Relaxed point defects in InLiCdI4 (Pnma)

Each is one defect in a periodic cell, named by the atoms that it adds and removes. Nearby atoms may have rearranged, and its site needn't be the most stable one. Unless it was free, the lattice is the bulk crystal's, which may come from another functional.

Cd in place of one I atom (Cd13I47In12Li12, charge +3), loosely relaxed in r2SCAN+rVV10:
84
Lattice="0 -12.9422 0 -13.8141 0 0 0 0 -15.8513" pbc="T T T"
I -5.263 -11.81 -15.612
I -5.209 -7.495 -15.549
I -5.253 -3.234 -15.375
I -1.331 -7.539 -14.794
I -1.329 -3.221 -14.806
I -1.378 -11.805 -14.71
Li -7.859 -11.819 -14.457
Li -7.818 -7.468 -14.401
Li -7.879 -3.243 -14.236
Cd -13.088 -9.658 -14.05
Cd -13.035 -5.365 -14.106
Cd -13.08 -1.06 -14.069
I -11.141 -11.82 -13.52
I -11.097 -7.526 -13.511
I -11.087 -3.199 -13.479
In -3.956 -9.657 -13.424
In -3.999 -1.01 -13.311
In -3.957 -5.394 -13.235
I -7.469 -9.674 -12.561
I -7.371 -0.98 -12.464
I -7.3 -5.419 -12.352
I -0.391 -5.34 -11.437
I -0.392 -1.058 -11.383
I -0.421 -9.648 -11.334
In -10.86 -9.658 -10.603
In -10.811 -5.36 -10.633
In -10.853 -1.03 -10.598
I -4.13 -3.191 -10.383
I -4.177 -11.822 -10.276
I -4.123 -7.54 -10.288
Cd -6.085 -9.654 -10.096
Cd -6.125 -1.086 -9.869
Cd -6.074 -5.341 -9.706
Li -0.728 -11.844 -9.58
Li -0.733 -7.392 -9.623
Li -0.814 -3.268 -9.581
I -8.173 -3.177 -9.032
I -8.026 -11.741 -8.92
I -8.012 -7.712 -8.858
I -12.058 -7.49 -8.367
I -12.074 -3.215 -8.411
I -12.03 -11.789 -8.315
I -1.63 -1.013 -7.661
I -1.792 -9.666 -7.586
I -1.704 -5.361 -7.635
I -5.577 -5.348 -6.778
I -5.59 -1.169 -6.797
Li -12.724 -1.104 -6.594
Li -12.725 -9.573 -6.535
Li -12.906 -5.35 -6.526
Cd -8.254 -11.869 -6.109
Cd -7.662 -3.233 -6.089
Cd -7.842 -7.296 -6.007
In -2.219 -11.776 -5.754
I -9.758 -5.248 -5.516
I -9.811 -1.167 -5.458
I -9.782 -9.559 -5.436
In -2.839 -3.311 -5.435
In -2.916 -7.407 -5.289
I -13.466 -7.505 -4.577
I -13.461 -3.184 -4.583
I -13.396 -11.836 -4.537
Cd -4.33 -12.877 -4.444
I -6.712 -11.672 -3.62
I -6.475 -7.549 -3.529
I -6.557 -3.127 -3.364
I -2.769 -9.707 -2.528
In -9.877 -7.458 -2.521
I -2.766 -5.366 -2.454
In -9.891 -3.218 -2.484
In -10.104 -11.84 -2.417
I -2.86 -1.102 -2.248
Cd -0.8 -7.543 -1.866
Cd -0.69 -3.35 -1.863
Cd -0.868 -11.797 -1.745
Li -6.024 -5.314 -1.496
Li -6.009 -9.58 -1.429
I -12.558 -9.696 -1.182
I -12.487 -5.411 -1.169
Li -6.121 -1.175 -1.217
I -12.628 -1.031 -1.186
I -8.661 -9.665 -0.483
I -8.613 -5.347 -0.353
I -8.733 -1.016 -0.36

Cd in place of one I atom (Cd13I47In12Li12, charge -1), relaxed in r2SCAN+rVV10:
84
Lattice="0 -12.9422 0 -13.8141 0 0 0 0 -15.8513" pbc="T T T"
I -5.138 -11.866 -15.586
I -5.121 -7.564 -15.456
I -5.119 -3.223 -15.46
I -1.317 -11.857 -14.817
I -1.156 -7.568 -14.725
I -1.145 -3.211 -14.728
Li -7.577 -11.863 -14.376
Li -7.765 -7.557 -14.326
Li -7.769 -3.229 -14.329
Cd -12.767 -9.487 -14.09
Cd -12.746 -1.3 -14.099
Cd -12.935 -5.396 -13.982
Cd -11.816 -11.861 -13.287
In -3.781 -9.774 -13.295
I -10.818 -7.362 -13.268
I -10.816 -3.429 -13.267
In -3.777 -1.02 -13.3
In -3.942 -5.386 -13.227
I -7.301 -9.741 -12.46
I -7.183 -5.395 -12.451
I -7.283 -1.052 -12.462
I -0.318 -5.397 -11.321
I -0.695 -9.691 -11.219
I -0.686 -1.091 -11.218
In -11.325 -9.837 -10.834
In -11.321 -0.95 -10.827
In -10.779 -5.392 -10.428
I -4.219 -11.867 -10.275
I -4.205 -7.564 -10.322
I -4.2 -3.238 -10.317
Cd -6.197 -9.728 -9.756
Cd -6.196 -1.068 -9.752
Cd -6.148 -5.401 -9.712
Li -0.949 -7.583 -9.378
Li -0.949 -3.205 -9.383
Li -1.075 -11.867 -9.343
I -8.276 -11.87 -9.057
I -8.225 -7.586 -9.063
I -8.224 -3.214 -9.059
I -12.11 -7.656 -8.37
I -12.111 -3.127 -8.368
I -12.22 -11.865 -8.296
I -1.714 -5.395 -7.618
I -1.796 -9.684 -7.401
I -1.792 -1.103 -7.402
I -5.637 -9.699 -6.795
I -5.609 -5.399 -6.786
I -5.639 -1.099 -6.79
Li -12.904 -5.393 -6.581
Li -12.951 -9.711 -6.459
Li -12.951 -1.07 -6.454
Cd -7.691 -11.867 -6.127
Cd -7.673 -7.563 -6.11
Cd -7.669 -3.227 -6.107
I -9.629 -5.388 -5.555
I -9.661 -9.705 -5.496
I -9.659 -1.087 -5.491
In -2.983 -11.867 -5.254
In -2.912 -7.497 -5.294
In -2.907 -3.296 -5.298
I -13.4 -7.486 -4.589
I -13.397 -3.299 -4.591
I -13.458 -11.856 -4.538
I -6.541 -11.861 -3.403
I -6.502 -7.543 -3.389
I -6.494 -3.239 -3.392
In -9.848 -11.858 -2.617
In -9.812 -7.542 -2.568
In -9.804 -3.239 -2.564
I -2.7 -9.652 -2.461
I -2.697 -1.135 -2.467
I -2.638 -5.395 -2.296
Cd -0.672 -7.558 -1.858
Cd -0.667 -3.228 -1.861
Cd -0.762 -11.865 -1.805
Li -6.039 -9.691 -1.466
Li -6.045 -1.089 -1.468
Li -5.942 -5.393 -1.449
I -12.459 -9.665 -1.306
I -12.449 -1.113 -1.314
I -12.42 -5.39 -1.101
I -8.534 -5.393 -0.364
I -8.647 -9.725 -0.318
I -8.653 -1.052 -0.315

Cd in place of one I atom (Cd13I47In12Li12, charge -3), loosely relaxed in r2SCAN+rVV10:
84
Lattice="0 -12.9422 0 -13.8141 0 0 0 0 -15.8513" pbc="T T T"
I -5.208 -11.866 -15.445
I -5.221 -7.588 -15.384
I -5.219 -3.201 -15.422
I -1.358 -11.854 -14.87
I -1.161 -7.551 -14.787
I -1.164 -3.234 -14.78
Cd -12.158 -10.12 -14.37
Li -7.661 -11.872 -14.282
Li -7.914 -3.269 -14.29
Li -7.946 -7.508 -14.245
Cd -12.332 -0.697 -14.186
Cd -12.933 -5.439 -14.053
I -10.861 -3.448 -13.489
I -10.862 -7.376 -13.284
In -3.873 -5.384 -13.339
In -3.358 -1.069 -13.275
In -3.296 -9.733 -13.231
Cd -11.19 -11.824 -12.49
I -7.483 -9.723 -12.407
I -7.222 -5.375 -12.44
I -7.499 -1.082 -12.42
I -0.515 -9.75 -11.34
I -0.379 -5.39 -11.349
I -0.596 -1.121 -11.283
In -10.813 -1.14 -10.692
In -10.629 -9.772 -10.529
In -10.864 -5.293 -10.538
I -4.268 -11.879 -10.359
I -4.204 -7.568 -10.37
I -4.23 -3.22 -10.319
Cd -6.205 -9.685 -9.797
Cd -6.234 -1.097 -9.792
Cd -6.169 -5.396 -9.673
Li -0.899 -11.872 -9.526
Li -0.854 -7.639 -9.511
Li -0.886 -3.198 -9.422
I -8.296 -11.883 -9.012
I -8.246 -7.495 -9.001
I -8.254 -3.244 -8.955
I -12.174 -11.892 -8.301
I -12.174 -7.494 -8.245
I -12.2 -3.28 -8.149
I -1.871 -5.399 -7.659
I -1.848 -9.704 -7.567
I -1.851 -1.081 -7.511
I -5.671 -9.708 -6.808
I -5.675 -1.061 -6.784
I -5.625 -5.393 -6.685
Li -13.015 -9.7 -6.614
Li -13.105 -5.41 -6.578
Li -13.026 -1.081 -6.55
Cd -7.736 -11.863 -6.072
Cd -7.698 -7.542 -6.055
Cd -7.695 -3.225 -6.033
I -9.692 -9.692 -5.506
I -9.696 -1.079 -5.453
In -3.026 -11.852 -5.364
In -2.993 -7.551 -5.384
I -9.659 -5.387 -5.44
In -2.991 -3.264 -5.362
I -13.578 -11.854 -4.647
I -13.577 -7.493 -4.623
I -13.573 -3.292 -4.565
I -6.564 -11.845 -3.369
I -6.524 -7.59 -3.345
I -6.534 -3.202 -3.337
In -9.894 -11.849 -2.578
In -9.833 -7.545 -2.558
I -2.827 -9.679 -2.454
In -9.86 -3.23 -2.526
I -2.831 -1.086 -2.479
I -2.814 -5.393 -2.379
Cd -0.825 -11.861 -1.887
Cd -0.811 -7.531 -1.856
Cd -0.798 -3.217 -1.823
I -12.523 -9.662 -1.526
Li -5.866 -5.417 -1.363
I -12.512 -1.065 -1.449
Li -6.011 -1.023 -1.357
Li -6.011 -9.742 -1.334
I -12.461 -5.406 -1.216
I -8.542 -5.411 -0.426
I -8.704 -9.727 -0.306
I -8.701 -1.029 -0.32

Cd in place of one I atom (Cd13I47In12Li12, charge +2, atomic moments summing to 0.6 μB), relaxed in r2SCAN+rVV10:
84
Lattice="0 -12.9422 0 -13.8141 0 0 0 0 -15.8513" pbc="T T T"
I -5.24 -11.783 -15.555
I -5.185 -7.507 -15.629
I -5.227 -3.246 -15.435
I -1.295 -7.504 -14.771
I -1.283 -11.727 -14.664
I -1.264 -3.24 -14.656
Li -7.871 -11.793 -14.48
Li -7.791 -7.453 -14.528
Li -7.868 -3.261 -14.33
Cd -13.044 -9.636 -14.004
Cd -13.027 -5.345 -14.009
Cd -13.034 -1.037 -13.996
I -11.094 -11.795 -13.452
I -11.082 -7.501 -13.526
In -3.923 -9.625 -13.428
I -11.052 -3.198 -13.395
In -3.949 -1.022 -13.352
In -3.993 -5.431 -13.27
I -7.485 -9.615 -12.649
I -7.313 -5.431 -12.476
I -7.371 -0.99 -12.548
I -0.428 -9.626 -11.297
I -0.387 -5.391 -11.325
I -0.39 -1.004 -11.331
In -10.922 -9.618 -10.527
In -10.898 -5.4 -10.531
I -4.168 -3.197 -10.468
In -10.908 -1 -10.535
I -4.209 -11.787 -10.42
I -4.186 -7.546 -10.28
Cd -6.157 -9.655 -10.168
Cd -6.181 -1.064 -9.981
Cd -6.127 -5.326 -9.778
Li -0.862 -11.772 -9.452
Li -0.88 -3.202 -9.52
Li -0.798 -7.513 -9.448
I -8.275 -3.22 -9.184
I -8.137 -11.614 -9.056
I -8.046 -7.603 -8.914
I -12.125 -3.202 -8.363
I -12.11 -11.774 -8.279
I -12.081 -7.527 -8.235
I -1.72 -5.363 -7.612
I -1.743 -1.046 -7.626
I -1.878 -9.693 -7.512
I -5.732 -0.981 -7.091
I -5.597 -5.209 -6.818
Li -12.904 -1.044 -6.57
Li -12.992 -9.653 -6.458
Li -12.922 -5.328 -6.482
Cd -7.728 -3.188 -6.274
Cd -7.949 -11.96 -6.171
Cd -7.838 -7.289 -6.049
I -9.766 -1.124 -5.592
I -9.586 -9.646 -5.505
I -9.751 -5.233 -5.498
In -2.709 -3.269 -5.48
In -2.623 -11.867 -5.385
In -2.892 -7.43 -5.28
I -13.431 -11.877 -4.516
I -13.438 -7.484 -4.525
I -13.493 -3.143 -4.533
Cd -4.379 -1.101 -4.314
I -6.475 -11.808 -3.641
I -6.421 -7.538 -3.6
I -6.57 -3.087 -3.445
In -9.957 -11.834 -2.577
In -9.885 -7.49 -2.602
I -2.7 -9.677 -2.495
In -9.988 -3.158 -2.521
I -2.725 -5.295 -2.435
I -2.661 -1.033 -1.864
Cd -0.707 -11.729 -1.753
Cd -0.767 -7.496 -1.831
Cd -0.7 -3.244 -1.763
Li -5.946 -9.65 -1.563
Li -5.905 -5.34 -1.561
Li -6.092 -1.106 -1.213
I -12.474 -9.645 -1.144
I -12.483 -5.335 -1.124
I -12.534 -1.026 -1.069
I -8.602 -9.671 -0.572
I -8.572 -5.328 -0.497
I -8.685 -1.023 -0.375

Cd in place of one I atom (Cd13I47In12Li12, charge -2, atomic moments summing to 0.5 μB), loosely relaxed in r2SCAN+rVV10:
84
Lattice="0 -12.9422 0 -13.8141 0 0 0 0 -15.8513" pbc="T T T"
I -5.168 -11.861 -15.466
I -5.143 -7.578 -15.386
I -5.152 -3.196 -15.404
I -1.297 -11.861 -14.843
I -1.088 -7.609 -14.756
I -1.109 -3.185 -14.746
Li -7.612 -11.863 -14.301
Cd -12.42 -9.73 -14.274
Li -7.825 -7.546 -14.287
Li -7.823 -3.226 -14.299
Cd -12.573 -1.091 -14.169
Cd -12.919 -5.415 -14.021
I -10.822 -3.461 -13.373
In -3.418 -9.749 -13.265
I -10.801 -7.336 -13.321
In -3.921 -5.389 -13.256
In -3.493 -1.033 -13.294
Cd -11.514 -11.882 -12.916
I -7.487 -9.739 -12.434
I -7.184 -5.385 -12.439
I -7.494 -1.051 -12.425
I -0.563 -9.732 -11.281
I -0.341 -5.403 -11.349
I -0.629 -1.115 -11.24
In -10.964 -9.908 -10.798
In -11.055 -0.949 -10.815
I -4.256 -7.579 -10.353
In -10.868 -5.371 -10.434
I -4.288 -11.873 -10.349
I -4.262 -3.214 -10.325
Cd -6.254 -9.716 -9.8
Cd -6.261 -1.075 -9.79
Cd -6.195 -5.396 -9.682
Li -0.969 -11.868 -9.437
Li -0.895 -7.623 -9.445
Li -0.928 -3.211 -9.394
I -8.333 -11.864 -9.008
I -8.283 -7.541 -9.022
I -8.285 -3.231 -9.006
I -12.196 -11.883 -8.295
I -12.151 -7.558 -8.272
I -12.166 -3.234 -8.241
I -1.834 -5.404 -7.657
I -1.844 -9.699 -7.494
I -1.847 -1.092 -7.459
I -5.657 -9.714 -6.806
I -5.656 -1.063 -6.795
I -5.634 -5.389 -6.746
Li -13.045 -5.405 -6.601
Li -13.011 -9.708 -6.545
Li -13.014 -1.082 -6.51
Cd -7.717 -11.857 -6.085
Cd -7.693 -7.556 -6.069
Cd -7.692 -3.215 -6.061
I -9.685 -9.698 -5.461
I -9.655 -5.387 -5.469
I -9.685 -1.077 -5.454
In -3.021 -11.858 -5.312
In -2.973 -7.527 -5.344
In -2.962 -3.274 -5.334
I -13.546 -11.858 -4.62
I -13.53 -7.485 -4.611
I -13.519 -3.305 -4.586
I -6.532 -11.852 -3.381
I -6.486 -7.564 -3.355
I -6.495 -3.202 -3.356
In -9.837 -11.857 -2.582
In -9.777 -7.523 -2.545
In -9.788 -3.231 -2.529
I -2.766 -1.101 -2.453
I -2.763 -9.676 -2.448
I -2.733 -5.391 -2.316
Cd -0.786 -11.863 -1.863
Cd -0.733 -7.538 -1.858
Cd -0.726 -3.22 -1.846
I -12.469 -9.679 -1.46
Li -5.988 -9.718 -1.385
Li -5.854 -5.4 -1.385
I -12.471 -1.077 -1.407
Li -5.994 -1.044 -1.391
I -12.412 -5.389 -1.168
I -8.499 -5.39 -0.402
I -8.657 -9.721 -0.332
I -8.667 -1.038 -0.318

Cd in place of one Li atom (Cd13I48In12Li11, charge +1), loosely relaxed in r2SCAN+rVV10:
84
Lattice="0 -12.9422 0 -13.8141 0 0 0 0 -15.8513" pbc="T T T"
I -5.142 -11.867 -15.468
I -5.209 -7.572 -15.457
I -5.207 -3.218 -15.463
I -1.273 -11.862 -14.725
I -1.308 -7.551 -14.731
I -1.313 -3.242 -14.728
Li -7.836 -7.509 -14.391
Li -7.825 -3.292 -14.386
Cd -7.858 -11.867 -14.329
Cd -13.048 -9.679 -14.039
Cd -13.048 -5.394 -14.025
Cd -13.05 -1.107 -14.038
I -11.08 -7.552 -13.454
I -11.066 -11.862 -13.445
I -11.083 -3.235 -13.449
In -3.998 -5.395 -13.283
In -3.855 -9.651 -13.232
In -3.856 -1.14 -13.23
I -7.315 -5.396 -12.452
I -7.354 -9.665 -12.421
I -7.337 -1.133 -12.422
I -0.381 -9.71 -11.339
I -0.388 -5.392 -11.328
I -0.381 -1.072 -11.337
In -10.902 -9.696 -10.479
In -10.911 -5.395 -10.503
In -10.907 -1.088 -10.481
I -4.191 -11.866 -10.361
I -4.207 -7.567 -10.351
I -4.21 -3.221 -10.345
Cd -6.119 -9.724 -9.663
Cd -6.171 -5.393 -9.742
Cd -6.119 -1.067 -9.662
Li -0.875 -11.863 -9.401
Li -0.874 -7.549 -9.408
Li -0.874 -3.236 -9.408
I -8.186 -11.871 -9.046
I -8.205 -7.576 -9.048
I -8.206 -3.21 -9.046
I -12.088 -11.863 -8.288
I -12.088 -7.548 -8.286
I -12.088 -3.238 -8.286
I -1.72 -9.707 -7.573
I -1.728 -5.395 -7.575
I -1.722 -1.079 -7.573
I -5.58 -9.717 -6.753
I -5.607 -5.391 -6.798
I -5.586 -1.07 -6.753
Li -12.931 -9.706 -6.445
Li -12.941 -5.394 -6.443
Li -12.931 -1.081 -6.448
Cd -7.654 -11.864 -6.089
Cd -7.647 -7.55 -6.101
Cd -7.652 -3.236 -6.1
I -9.631 -9.702 -5.527
I -9.642 -5.39 -5.488
I -9.633 -1.082 -5.526
In -2.891 -11.866 -5.346
In -2.897 -7.542 -5.346
In -2.896 -3.242 -5.348
I -13.406 -11.867 -4.526
I -13.418 -7.552 -4.524
I -13.413 -3.236 -4.528
I -6.54 -11.862 -3.372
I -6.529 -7.541 -3.387
I -6.531 -3.238 -3.389
In -9.921 -11.865 -2.706
In -9.877 -7.515 -2.653
In -9.872 -3.272 -2.658
I -2.729 -9.712 -2.404
I -2.739 -5.393 -2.402
I -2.735 -1.075 -2.401
Cd -0.76 -11.867 -1.828
Cd -0.77 -7.547 -1.828
Cd -0.77 -3.24 -1.83
Li -5.974 -9.681 -1.533
Li -5.993 -5.391 -1.477
Li -5.969 -1.098 -1.53
I -12.517 -9.708 -1.117
I -12.514 -5.394 -1.122
I -12.514 -1.079 -1.117
I -8.643 -9.709 -0.39
I -8.633 -5.388 -0.401
I -8.64 -1.073 -0.387

Cd in place of one In atom (Cd13I48In11Li12, charge +1), loosely relaxed in r2SCAN+rVV10:
84
Lattice="0 -12.9422 0 -13.8141 0 0 0 0 -15.8513" pbc="T T T"
I -5.189 -11.865 -15.49
I -5.198 -7.539 -15.494
I -5.197 -3.248 -15.495
I -1.29 -11.866 -14.771
I -1.317 -7.538 -14.717
I -1.312 -3.249 -14.72
Li -7.815 -11.863 -14.383
Li -7.82 -7.539 -14.357
Li -7.821 -3.247 -14.354
Cd -13.053 -9.718 -14.043
Cd -13.045 -5.392 -14.044
Cd -13.05 -1.067 -14.042
I -11.08 -11.865 -13.406
In -3.933 -9.667 -13.379
I -11.089 -7.541 -13.425
I -11.088 -3.241 -13.425
In -3.935 -1.119 -13.376
In -3.99 -5.394 -13.274
I -7.299 -9.701 -12.461
I -7.3 -1.087 -12.458
I -7.304 -5.394 -12.391
I -0.391 -9.692 -11.325
I -0.417 -5.392 -11.325
I -0.39 -1.092 -11.328
In -10.878 -9.666 -10.546
In -10.96 -5.391 -10.497
In -10.873 -1.114 -10.543
I -4.172 -11.866 -10.387
I -4.187 -7.574 -10.294
I -4.189 -3.212 -10.295
Cd -6.241 -9.627 -9.772
Cd -6.24 -1.161 -9.772
Cd -6.129 -5.395 -9.718
Li -0.554 -11.864 -9.539
Li -0.951 -7.499 -9.446
Li -0.948 -3.286 -9.442
I -8.144 -11.865 -9.023
I -8.24 -7.548 -8.956
I -8.234 -3.236 -8.956
I -11.951 -11.864 -8.286
I -12.165 -7.566 -8.298
I -12.16 -3.22 -8.294
Cd -3.522 -11.866 -7.507
I -1.608 -9.775 -7.469
I -1.794 -5.395 -7.54
I -1.608 -1.023 -7.48
I -5.512 -9.776 -6.795
I -5.654 -5.393 -6.774
I -5.508 -0.998 -6.793
Li -13.016 -5.392 -6.456
Li -12.721 -9.756 -6.303
Li -12.726 -1.032 -6.308
Cd -7.699 -11.857 -6.056
Cd -7.81 -7.415 -6.02
Cd -7.811 -3.369 -6.021
I -9.624 -9.688 -5.506
I -9.618 -1.092 -5.513
I -9.821 -5.392 -5.444
In -2.942 -7.577 -5.224
In -2.936 -3.206 -5.227
I -13.186 -11.866 -4.471
I -13.437 -7.55 -4.523
I -13.437 -3.235 -4.521
I -6.535 -11.859 -3.397
I -6.525 -7.56 -3.429
I -6.522 -3.219 -3.433
In -9.899 -11.864 -2.553
I -2.726 -9.718 -2.46
In -9.907 -7.574 -2.486
In -9.902 -3.206 -2.486
I -2.727 -1.067 -2.457
I -2.745 -5.391 -2.428
Cd -0.781 -11.864 -1.944
Cd -0.783 -7.579 -1.814
Cd -0.781 -3.205 -1.814
Li -6.021 -9.725 -1.501
Li -6.014 -5.392 -1.532
Li -6.022 -1.056 -1.502
I -12.493 -9.686 -1.108
I -12.525 -5.391 -1.138
I -12.494 -1.096 -1.105
I -8.616 -5.39 -0.365
I -8.619 -9.7 -0.345
I -8.617 -1.083 -0.343

In in place of one I atom (Cd12I47In13Li12, charge +2), loosely relaxed in r2SCAN+rVV10:
84
Lattice="0 -12.9422 0 -13.8141 0 0 0 0 -15.8513" pbc="T T T"
I -5.17 -11.855 -15.779
I -5.12 -7.461 -15.355
I -5.107 -3.33 -15.355
I -1.231 -3.215 -14.754
I -1.293 -11.864 -14.702
I -1.242 -7.574 -14.747
Li -7.732 -11.861 -14.427
Li -7.749 -7.482 -14.305
Li -7.735 -3.304 -14.295
Cd -13.036 -9.708 -13.958
Cd -12.985 -5.396 -14.043
Cd -13.027 -1.084 -13.961
I -11.079 -11.865 -13.459
I -11.039 -7.57 -13.477
I -11.029 -3.222 -13.475
In -3.983 -9.741 -13.249
In -3.956 -1.042 -13.246
In -3.769 -5.4 -13.079
I -7.296 -9.711 -12.557
I -7.269 -1.073 -12.56
I -7.285 -5.393 -12.402
I -0.354 -5.393 -11.35
I -0.449 -9.706 -11.305
I -0.436 -1.08 -11.31
In -10.953 -9.681 -10.514
In -10.861 -5.395 -10.524
In -10.943 -1.107 -10.521
I -4.218 -11.863 -10.304
I -4.167 -7.589 -10.329
I -4.155 -3.207 -10.339
Cd -6.173 -9.694 -9.814
Cd -6.158 -1.098 -9.812
Cd -6.122 -5.394 -9.742
Li -0.867 -11.867 -9.39
Li -0.855 -7.536 -9.409
Li -0.853 -3.249 -9.413
I -8.277 -11.866 -9.298
I -8.191 -7.594 -9.041
I -8.173 -3.192 -9.041
I -12.085 -11.866 -8.257
I -12.072 -7.542 -8.271
I -12.072 -3.242 -8.276
I -1.708 -5.392 -7.583
I -1.753 -9.726 -7.537
I -1.744 -1.066 -7.542
I -5.557 -5.393 -6.824
I -5.677 -0.972 -6.757
I -5.686 -9.825 -6.742
Cd -7.88 -11.86 -6.476
Li -12.948 -9.669 -6.504
Li -12.946 -1.119 -6.507
Li -12.946 -5.392 -6.449
Cd -7.597 -7.537 -6.116
Cd -7.578 -3.249 -6.119
I -9.609 -9.714 -5.467
I -9.545 -5.382 -5.534
I -9.588 -1.069 -5.468
In -3.005 -11.871 -5.433
In -2.895 -7.529 -5.353
In -2.89 -3.263 -5.356
I -13.446 -11.863 -4.492
I -13.415 -7.555 -4.522
I -13.395 -3.23 -4.523
I -6.439 -7.589 -3.392
I -6.429 -3.177 -3.393
In -10.762 -11.86 -2.833
In -7.652 -11.868 -2.723
In -9.793 -7.483 -2.608
In -9.786 -3.292 -2.604
I -2.719 -9.67 -2.436
I -2.737 -5.392 -2.406
I -2.713 -1.118 -2.428
Cd -0.747 -7.5 -1.837
Cd -0.74 -3.287 -1.842
Cd -0.89 -11.862 -1.737
Li -5.92 -5.384 -1.482
Li -5.695 -9.406 -1.283
Li -5.68 -1.374 -1.268
I -12.49 -9.722 -1.125
I -12.476 -5.392 -1.139
I -12.485 -1.067 -1.119
I -8.54 -9.75 -0.539
I -8.527 -1.029 -0.531
I -8.562 -5.385 -0.385

In in place of one I atom (Cd12I47In13Li12, charge +4), loosely relaxed in r2SCAN+rVV10:
84
Lattice="0 -12.9422 0 -13.8141 0 0 0 0 -15.8513" pbc="T T T"
I -5.111 -11.863 -15.511
I -5.384 -7.565 -15.453
I -5.368 -3.225 -15.453
I -1.54 -7.429 -14.8
I -1.53 -3.36 -14.788
I -1.224 -11.87 -14.685
Li -7.611 -11.867 -14.403
Cd -13.405 -9.411 -14.172
Li -7.879 -7.398 -14.226
Li -7.861 -3.403 -14.214
Cd -13.382 -1.383 -14.169
Cd -13.122 -5.399 -14.031
I -11.167 -7.64 -13.507
I -11.156 -3.166 -13.491
In -4.009 -9.673 -13.293
In -4.14 -5.399 -13.255
In -4.002 -1.107 -13.299
I -7.483 -1.09 -12.55
I -7.5 -9.704 -12.546
I -7.457 -5.402 -12.324
In -11.88 -11.846 -11.672
I -0.431 -9.692 -11.375
I -0.403 -1.092 -11.374
I -0.391 -5.396 -11.335
In -10.989 -5.4 -10.506
I -4.279 -11.865 -10.426
In -10.553 -9.299 -10.398
I -4.201 -7.575 -10.403
I -4.193 -3.213 -10.413
In -10.578 -1.473 -10.403
Cd -6.18 -9.682 -9.86
Cd -6.176 -1.107 -9.864
Cd -6.045 -5.388 -9.774
Li -0.868 -3.273 -9.351
Li -1.085 -11.864 -9.337
Li -0.862 -7.514 -9.345
I -8.314 -11.861 -9.178
I -8.206 -7.563 -8.956
I -8.204 -3.227 -8.963
I -12.137 -11.863 -8.439
I -12.062 -7.574 -8.24
I -12.063 -3.214 -8.246
I -1.778 -9.701 -7.634
I -1.662 -5.392 -7.561
I -1.781 -1.089 -7.642
I -5.616 -9.72 -6.885
I -5.458 -5.398 -6.874
I -5.617 -1.063 -6.888
Li -13.059 -9.73 -6.47
Li -13.069 -1.06 -6.473
Cd -7.576 -11.858 -6.404
Li -12.941 -5.396 -6.354
Cd -7.46 -7.468 -6.052
Cd -7.443 -3.324 -6.059
I -9.54 -5.385 -5.566
In -2.798 -11.867 -5.424
In -2.88 -7.547 -5.315
In -2.881 -3.239 -5.319
I -9.523 -9.938 -5.063
I -9.526 -0.83 -5.057
I -13.446 -11.866 -4.574
I -13.367 -7.576 -4.537
I -13.369 -3.216 -4.538
I -6.012 -11.863 -3.544
I -6.457 -7.535 -3.385
I -6.451 -3.237 -3.386
In -8.738 -11.866 -2.857
In -9.946 -7.409 -2.663
In -9.932 -3.37 -2.66
I -2.768 -5.393 -2.485
I -2.696 -9.714 -2.411
I -2.691 -1.079 -2.4
Cd -0.779 -7.518 -1.889
Cd -0.777 -3.274 -1.885
Cd -0.706 -11.868 -1.828
Li -5.582 -9.653 -1.525
Li -6.091 -5.39 -1.466
Li -5.58 -1.13 -1.518
I -12.534 -9.691 -1.106
I -12.575 -5.394 -1.087
I -12.523 -1.101 -1.105
I -8.644 -9.901 -0.78
I -8.635 -0.883 -0.771
I -8.718 -5.391 -0.338

In in place of one I atom (Cd12I47In13Li12, charge -2), relaxed in r2SCAN+rVV10:
84
Lattice="0 -12.9422 0 -13.8141 0 0 0 0 -15.8513" pbc="T T T"
I -5.238 -11.871 -15.539
I -5.192 -7.563 -15.465
I -5.18 -3.231 -15.477
I -1.444 -11.847 -14.886
I -1.152 -7.558 -14.726
I -1.103 -3.181 -14.72
Li -7.887 -7.523 -14.276
Li -7.884 -3.276 -14.272
Li -7.615 -11.867 -14.195
Cd -12.659 -10.269 -13.961
Cd -12.942 -5.409 -13.997
Cd -12.73 -0.649 -13.951
In -10.408 -11.983 -13.414
In -3.814 -9.708 -13.299
I -10.869 -7.423 -13.268
In -3.791 -5.393 -13.336
I -10.858 -3.408 -13.257
In -3.812 -1.085 -13.304
I -7.189 -9.676 -12.421
I -7.154 -5.4 -12.435
I -7.151 -1.129 -12.42
I -0.728 -9.711 -11.267
I -0.338 -5.401 -11.318
I -0.75 -1.084 -11.241
In -11.356 -9.899 -11.06
In -11.401 -0.934 -10.97
In -10.717 -5.41 -10.566
I -4.206 -11.865 -10.258
I -4.166 -7.551 -10.298
I -4.172 -3.261 -10.284
Cd -6.155 -9.719 -9.704
Cd -6.125 -5.406 -9.711
Cd -6.149 -1.08 -9.692
Li -1.047 -11.853 -9.372
Li -0.919 -7.58 -9.417
Li -0.952 -3.232 -9.405
I -8.262 -11.876 -9.051
I -8.195 -7.581 -9.043
I -8.198 -3.221 -9.04
I -12.1 -7.674 -8.408
I -12.111 -3.116 -8.426
I -12.219 -11.871 -8.34
I -1.698 -5.403 -7.597
I -1.8 -9.677 -7.435
I -1.797 -1.111 -7.42
I -5.617 -5.403 -6.758
I -5.636 -9.702 -6.742
I -5.635 -1.1 -6.737
Li -12.879 -5.422 -6.602
Li -12.945 -9.699 -6.533
Li -12.942 -1.084 -6.524
Cd -7.713 -11.869 -6.118
Cd -7.693 -7.552 -6.097
Cd -7.694 -3.239 -6.094
I -9.676 -9.7 -5.502
I -9.665 -5.391 -5.535
I -9.677 -1.092 -5.499
In -2.972 -11.865 -5.29
In -2.905 -7.498 -5.285
In -2.895 -3.3 -5.287
I -13.473 -11.855 -4.612
I -13.441 -7.507 -4.57
I -13.424 -3.293 -4.588
I -6.582 -11.869 -3.386
I -6.543 -7.552 -3.378
I -6.54 -3.237 -3.378
In -9.94 -11.854 -2.61
I -2.745 -9.663 -2.478
In -9.883 -7.571 -2.534
In -9.887 -3.218 -2.539
I -2.728 -1.122 -2.485
I -2.672 -5.383 -2.325
Cd -0.76 -11.859 -1.88
Cd -0.719 -7.563 -1.787
Cd -0.7 -3.214 -1.799
Li -5.969 -5.395 -1.455
Li -6.083 -9.708 -1.447
Li -6.088 -1.084 -1.443
I -12.504 -9.703 -1.278
I -12.498 -1.067 -1.309
I -12.43 -5.386 -1.139
I -8.577 -5.396 -0.378
I -8.689 -9.718 -0.31
I -8.696 -1.08 -0.315
